Relaxed structures from a DFT study of these cases:
- bulk wurtzite Al0.67Sc0.33N; ordered alloy with zigzag chains of the rarer cation, stress-free
- bulk fcc Al; stress-free
- a shorted capacitor of wurtzite Al0.67Sc0.33N (0001) between Al(111) electrodes; 8 cation planes thick, ordered alloy with zigzag chains of the rarer cation, fcc Al strained to fit the film, abrupt single-domain model

They can include metastable forms, forms that only their symmetry keeps from distorting, and reference structures, such as a clean host or a free molecule. Many lattices were held, and may come from another functional. Learned potentials proposed many of the starting structures, and made any amorphous part.

A periodic stack of film and electrode (36 Al, 25 N and 8 Sc atoms), relaxed in r2SCAN+rVV10 with its third lattice vector free:
69
Lattice="5.6364 0 0 -2.8182 4.9051 0 1.6738 1.7368 32.2328" pbc="T T T"
N 2.852 1.8 1.835
N 0.035 3.134 1.84
N 2.616 4.919 1.903
Sc -0.95 4.919 2.296
Al 4.639 1.673 2.399
Al 1.823 3.261 2.399
N 4.571 1.781 4.284
N 1.754 3.153 4.285
N -0.85 4.92 4.47
Sc 2.71 4.92 4.826
Al 2.786 1.695 4.871
Al -0.032 3.239 4.87
N 2.864 1.794 6.758
N 0.046 3.138 6.758
N 2.635 4.918 6.98
Sc -0.91 4.918 7.283
Al 4.641 1.699 7.365
Al 1.822 3.233 7.365
N 4.561 1.796 9.244
N 1.743 3.134 9.244
N -0.842 4.917 9.458
Al 2.787 1.7 9.85
Al -0.032 3.23 9.85
Sc 2.699 4.917 9.76
N 2.867 1.805 11.724
N 0.049 3.124 11.724
N 2.62 4.917 11.948
Sc -0.905 4.917 12.208
Al 4.634 1.704 12.342
Al 1.815 3.225 12.343
N 4.553 1.814 14.225
N 1.735 3.115 14.226
N -0.814 4.918 14.353
Sc 2.728 4.918 14.636
Al 2.778 1.676 14.823
Al -0.041 3.254 14.823
N 2.833 1.774 16.729
N 0.012 3.162 16.727
N 2.631 4.926 16.745
Al 4.645 1.653 17.227
Al 1.826 3.287 17.262
Sc -0.988 4.92 17.315
N 1.816 3.316 19.139
Al 1.814 5.034 19.942
Al 0.349 2.498 19.99
Al 3.286 2.497 19.987
Al -1.003 4.976 20.295
Al 4.577 1.686 22.342
Al 0.398 4.137 22.405
Al 3.151 4.155 22.387
Al 1.76 1.733 22.468
Al 4.559 3.327 24.62
Al 0.345 5.792 24.749
Al 3.125 5.78 24.735
Al 1.739 3.376 24.795
Al 3.168 2.546 27.002
Al 5.889 2.59 26.966
Al 4.482 4.93 27.004
Al 1.689 4.991 27.381
Al 1.66 1.729 28.968
Al 0.307 3.889 29.664
Al 3.208 4.399 29.66
Al 4.111 1.773 29.802
N 3.372 4.802 31.537
N 0.562 3.606 31.55
N 3.75 1.746 31.761
Sc 7.213 1.751 31.895
Al 4.461 3.435 32.205
Al 1.645 4.969 32.212

A periodic stack of film and electrode (36 Al, 25 N and 8 Sc atoms), relaxed in r2SCAN+rVV10 with its third lattice vector free:
69
Lattice="5.6364 0 0 -2.8182 4.9051 0 0.7942 2.0162 32.5767" pbc="T T T"
N 2.998 1.799 1.834
N 0.181 3.147 1.837
N 2.768 4.925 1.89
Sc -0.805 4.925 2.316
Al 4.79 1.679 2.397
Al 1.972 3.268 2.398
N 4.722 1.785 4.283
N 1.905 3.158 4.284
N -0.701 4.924 4.478
Sc 2.857 4.924 4.84
Al 2.938 1.7 4.88
Al 0.119 3.242 4.879
N 3.016 1.8 6.764
N 0.197 3.141 6.764
N 2.784 4.923 6.982
Sc -0.76 4.923 7.293
Al 4.791 1.703 7.378
Al 1.973 3.238 7.377
N 4.713 1.8 9.253
N 1.895 3.139 9.252
N -0.689 4.922 9.456
Sc 2.853 4.922 9.776
Al 2.937 1.703 9.861
Al 0.12 3.237 9.859
N 3.017 1.807 11.734
N 0.2 3.131 11.732
N 2.775 4.921 11.948
Sc -0.755 4.92 12.233
Al 4.787 1.706 12.35
Al 1.968 3.232 12.354
N 4.707 1.816 14.228
N 1.888 3.126 14.235
N -0.665 4.92 14.373
Sc 2.878 4.926 14.674
Al 2.933 1.684 14.833
Al 0.111 3.253 14.84
N 2.989 1.794 16.726
N 0.166 3.149 16.745
N 2.773 4.933 16.785
Al 4.781 1.653 17.297
Al 1.976 3.293 17.269
Sc -0.813 4.927 17.343
Al 0.748 5.46 19.938
Al 2.105 3.02 20.007
Al 4.917 3.012 19.963
Al 3.564 5.509 20.074
Al 3.576 2.181 22.287
Al 2.146 4.646 22.328
Al 0.753 2.21 22.404
Al -0.644 4.647 22.353
Al 3.593 3.77 24.612
Al -0.627 6.236 24.702
Al 2.16 6.228 24.737
Al 0.788 3.802 24.765
Al 2.303 2.921 26.977
Al 5.047 2.959 27.015
Al 3.642 5.302 26.96
Al 0.843 5.387 27.5
Al 0.9 2.034 29.016
N 0.875 5.338 29.436
Al -0.412 4.075 30.03
Al 2.589 4.786 30.029
Al 3.256 2.135 30.152
N -0.157 3.879 31.901
N 2.651 5.105 31.901
N 3.004 2.031 32.076
Sc 0.847 2.036 32.232
Al 3.732 3.719 32.552
Al 0.915 5.259 32.553
